Relaxed structures: Pnma TiSi(001) on Fm-3m Rh(100)

3 cells of TiSi(001) on 10 of Rh(100), with [110] along [010]; the film is strained by +2.8% and −0.9% in the plane and −0.3% along its normal. The learned potential PET-MAD placed the film on the substrate, for up to three pairs of terminations. DFT then relaxed up to 6 Å on each side of the interface, with the rest of the substrate held and the rest of the film rigid, and the same atoms of each slab alone.

The strained slab of Pnma TiSi(001) alone (30 Si and 30 Ti atoms), relaxed in r2SCAN+rVV10:
60
Lattice="-5.3662 5.3662 0 -8.0494 -5.3662 0 0 0 24" pbc="T T F"
Si -9.809 -1.985 6.484
Si -2.654 -0.197 6.484
Si -8.915 1.592 6.484
Ti -4.716 -1.546 6.582
Ti -10.977 0.242 6.582
Ti -3.822 2.031 6.582
Si -6.726 -2.889 7.417
Si -5.832 0.689 7.417
Si -4.938 4.266 7.417
Ti -8.985 -4.137 7.654
Ti -8.09 -0.56 7.654
Ti -7.196 3.018 7.654
Ti -10.731 -1.74 8.949
Ti -3.576 0.049 8.949
Ti -9.837 1.838 8.949
Si -5.774 -1.242 8.966
Si -12.034 0.547 8.966
Si -4.879 2.335 8.966
Ti -7.588 -2.642 10.078
Si -8.89 -0.35 10.054
Ti -6.693 0.935 10.078
Si -1.735 1.438 10.054
Si -7.995 3.227 10.054
Ti -5.799 4.513 10.078
Ti -4.922 -1.483 11.391
Ti -11.183 0.306 11.391
Ti -4.028 2.095 11.391
Si -9.879 -1.988 11.474
Si -2.724 -0.199 11.474
Si -8.985 1.59 11.474
Si -6.75 -2.882 12.525
Si -5.856 0.695 12.525
Si -4.961 4.273 12.525
Ti -8.946 -4.165 12.601
Ti -8.051 -0.587 12.601
Ti -7.157 2.99 12.601
Ti -10.722 -1.737 13.895
Si -5.755 -1.241 13.934
Ti -3.567 0.052 13.895
Si -12.016 0.548 13.934
Ti -9.827 1.84 13.895
Si -4.861 2.337 13.934
Ti -7.602 -2.631 15.038
Si -8.901 -0.341 15.009
Ti -6.708 0.946 15.038
Si -1.747 1.448 15.009
Si -8.007 3.236 15.009
Ti -5.813 4.524 15.038
Ti -4.95 -1.461 16.335
Ti -11.21 0.328 16.335
Ti -4.055 2.116 16.335
Si -9.894 -1.975 16.549
Si -2.739 -0.186 16.549
Si -9 1.602 16.549
Ti -8.751 -4.222 17.379
Ti -7.857 -0.645 17.379
Ti -6.963 2.933 17.379
Si -6.683 -2.88 17.475
Si -5.788 0.698 17.475
Si -4.894 4.275 17.475
